Relaxed surfaces of Mo2C (Pnnm)

Miller indices refer to the conventional cell with roughly a = 5.2 Å, b = 4.8 Å, c = 3.0 Å. A slab's termination, or an adsorbate's site, needn't be the most stable one. Unless it was free, the lattice is the bulk crystal's, which may come from another functional.

A (011) slab (8 C and 16 Mo atoms), relaxed in RPBE:
24
Lattice="5.273 0 0 0 5.6271 0 0 0 23.4998" pbc="T T F"
Mo 1.77 0.953 7.616
Mo 0.866 3.766 7.616
C 5.169 0 7.714
C 2.741 2.813 7.714
Mo 4.45 1.816 8.514
Mo 3.46 4.63 8.514
Mo 1.78 2.613 9.85
Mo 0.856 5.427 9.85
C 5.245 1.639 10.46
C 2.664 4.453 10.46
Mo 3.467 0.672 11.101
Mo 4.443 3.485 11.101
Mo 0.83 1.444 12.398
Mo 1.806 4.258 12.398
C 2.609 0.477 13.039
C 0.028 3.29 13.039
Mo 3.493 2.317 13.65
Mo 4.417 5.13 13.65
Mo 1.813 0.3 14.986
Mo 0.823 3.113 14.986
C 2.532 2.116 15.786
C 0.105 4.93 15.786
Mo 4.407 1.163 15.884
Mo 3.503 3.977 15.884

A (011) slab with H added as an adsorbate (16 C, 1 H and 32 Mo atoms), relaxed in RPBE with the first 24 atoms held:
49
Lattice="5.273 5.6271 0 -5.273 5.6271 0 0 0 23.4998" pbc="T T F"
Mo 0.866 3.766 6.366
Mo -3.503 6.58 6.366
Mo 1.77 6.58 6.366
Mo 0.866 9.393 6.366
C -2.532 2.813 6.464
C -0.105 5.627 6.464
C 5.169 5.627 6.464
C -2.532 8.441 6.464
Mo -0.823 1.816 7.264
Mo -1.813 4.63 7.264
Mo 3.46 4.63 7.264
Mo -0.823 7.443 7.264
Mo 1.78 2.613 8.6
Mo -4.417 5.427 8.6
Mo 0.856 5.427 8.6
Mo 1.78 8.24 8.6
C -0.028 1.639 9.21
C -2.609 4.453 9.21
C 2.664 4.453 9.21
C -0.028 7.266 9.21
Mo -0.83 3.485 9.851
Mo -1.806 6.299 9.851
Mo 3.467 6.299 9.851
Mo -0.83 9.112 9.851
Mo 1.802 4.262 11.148
Mo 0.839 1.444 11.151
Mo -3.465 4.26 11.155
Mo 0.823 7.07 11.162
C 0.015 3.297 11.785
C -2.66 6.1 11.795
C 2.629 6.113 11.773
C 0.02 8.919 11.785
Mo -1.785 2.319 12.412
Mo -0.854 5.147 12.419
Mo 4.424 5.122 12.39
Mo -1.788 7.945 12.398
Mo 0.806 3.104 13.714
Mo -3.493 5.945 13.73
Mo 1.811 5.915 13.703
Mo 0.821 8.764 13.728
C 0.113 4.946 14.511
C 2.479 7.72 14.493
C -2.734 7.756 14.517
C 0.073 10.599 14.535
Mo 3.493 3.998 14.623
Mo -0.878 6.777 14.63
Mo -0.882 1.224 14.727
Mo -1.723 3.887 14.716
H -0.81 2.718 15.961

A (011) slab with H added as an adsorbate (16 C, 1 H and 32 Mo atoms), relaxed in RPBE with the first 24 atoms held:
49
Lattice="5.273 5.6271 0 -5.273 5.6271 0 0 0 23.4998" pbc="T T F"
Mo 0.866 3.766 6.366
Mo -3.503 6.58 6.366
Mo 1.77 6.58 6.366
Mo 0.866 9.393 6.366
C -2.532 2.813 6.464
C -0.105 5.627 6.464
C 5.169 5.627 6.464
C -2.532 8.441 6.464
Mo -0.823 1.816 7.264
Mo -1.813 4.63 7.264
Mo 3.46 4.63 7.264
Mo -0.823 7.443 7.264
Mo 1.78 2.613 8.6
Mo -4.417 5.427 8.6
Mo 0.856 5.427 8.6
Mo 1.78 8.24 8.6
C -0.028 1.639 9.21
C -2.609 4.453 9.21
C 2.664 4.453 9.21
C -0.028 7.266 9.21
Mo -0.83 3.485 9.851
Mo -1.806 6.299 9.851
Mo 3.467 6.299 9.851
Mo -0.83 9.112 9.851
Mo 0.837 1.448 11.144
Mo -3.471 4.264 11.147
Mo 0.833 7.07 11.149
Mo 1.814 4.255 11.151
C 0.021 3.295 11.78
C -2.668 6.1 11.811
C 2.619 6.099 11.785
C 0.028 8.913 11.791
Mo -1.787 2.309 12.385
Mo -0.849 5.126 12.395
Mo 4.428 5.127 12.401
Mo -1.777 7.937 12.41
Mo 0.82 3.108 13.718
Mo 1.808 5.935 13.727
Mo 0.829 8.734 13.738
Mo -3.427 5.921 13.784
C 0.128 4.919 14.526
C 2.548 7.744 14.521
C -2.741 7.791 14.501
C 0.09 10.555 14.51
Mo -0.86 1.17 14.619
Mo 3.507 3.98 14.637
Mo -1.748 3.966 14.663
Mo -0.886 6.754 14.664
H -2.412 5.548 15.5

A (011) slab with H added as an adsorbate (16 C, 1 H and 32 Mo atoms), relaxed in RPBE with the first 24 atoms held:
49
Lattice="5.273 5.6271 0 -5.273 5.6271 0 0 0 23.4998" pbc="T T F"
Mo 0.866 3.766 6.366
Mo -3.503 6.58 6.366
Mo 1.77 6.58 6.366
Mo 0.866 9.393 6.366
C -2.532 2.813 6.464
C -0.105 5.627 6.464
C 5.169 5.627 6.464
C -2.532 8.441 6.464
Mo -0.823 1.816 7.264
Mo -1.813 4.63 7.264
Mo 3.46 4.63 7.264
Mo -0.823 7.443 7.264
Mo 1.78 2.613 8.6
Mo -4.417 5.427 8.6
Mo 0.856 5.427 8.6
Mo 1.78 8.24 8.6
C -0.028 1.639 9.21
C -2.609 4.453 9.21
C 2.664 4.453 9.21
C -0.028 7.266 9.21
Mo -0.83 3.485 9.851
Mo -1.806 6.299 9.851
Mo 3.467 6.299 9.851
Mo -0.83 9.112 9.851
Mo 0.84 1.438 11.145
Mo 1.807 4.256 11.141
Mo -3.469 4.259 11.153
Mo 0.837 7.071 11.16
C 0.033 3.298 11.784
C -2.661 6.1 11.789
C 2.611 6.106 11.804
C 0.028 8.906 11.788
Mo -1.753 2.322 12.38
Mo -0.849 5.148 12.402
Mo 4.403 5.106 12.388
Mo -1.783 7.94 12.415
Mo 0.806 3.127 13.724
Mo -3.502 5.904 13.713
Mo 1.826 5.936 13.76
Mo 0.831 8.716 13.758
C 0.019 4.887 14.5
C -2.769 7.712 14.514
C 0.04 10.579 14.475
Mo -1.03 1.175 14.606
Mo -1.882 3.838 14.625
Mo 3.485 3.946 14.629
Mo -0.899 6.736 14.649
C 2.261 7.664 15.156
H 1.969 7.566 16.227
